Relaxed crystal structures

Sr6Rh (Pnma), relaxed in r2SCAN+D3:
{"group": "Pnma", "cell": {"a": 14.038, "b": 12.798, "c": 7.394}, "sites": [["Sr", "4c", 0.0029, 0.25, 0.2346], ["Sr", "4c", 0.2471, 0.25, 0.5943], ["Sr", "8d", 0.0056, 0.088, 0.7508], ["Sr", "8d", 0.2448, 0.0889, 0.0754], ["Rh", "4c", 0.123, 0.25, 0.9132]]}

Sr6C (Pnma), relaxed in r2SCAN+D3:
{"group": "Pnma", "cell": {"a": 13.807, "b": 12.634, "c": 7.334}, "sites": [["Sr", "4c", -0.0017, 0.25, 0.1883], ["Sr", "4c", 0.2373, 0.25, 0.6096], ["Sr", "8d", 0.0121, 0.0991, 0.7345], ["Sr", "8d", 0.2288, 0.099, 0.0608], ["C", "4c", 0.1176, 0.25, 0.8978]]}

Sr2C (P42/mnm), relaxed in r2SCAN+D3:
{"group": "P4_2/mnm", "cell": {"a": 6.462, "c": 4.275}, "sites": [["C", "2a", 0, 0, 0], ["Sr", "4f", 0.3079, 0.3079, 0]]}

Ba6N (Pnma), relaxed in r2SCAN+D3:
{"group": "Pnma", "cell": {"a": 14.497, "b": 12.714, "c": 7.834}, "sites": [["Ba", "4c", -0.0213, 0.25, 0.1477], ["Ba", "4c", 0.2059, 0.25, 0.5622], ["Ba", "8d", -0.0089, 0.0992, 0.7121], ["Ba", "8d", 0.21, 0.0956, -0.0013], ["N", "4c", 0.0965, 0.25, 0.8502]]}
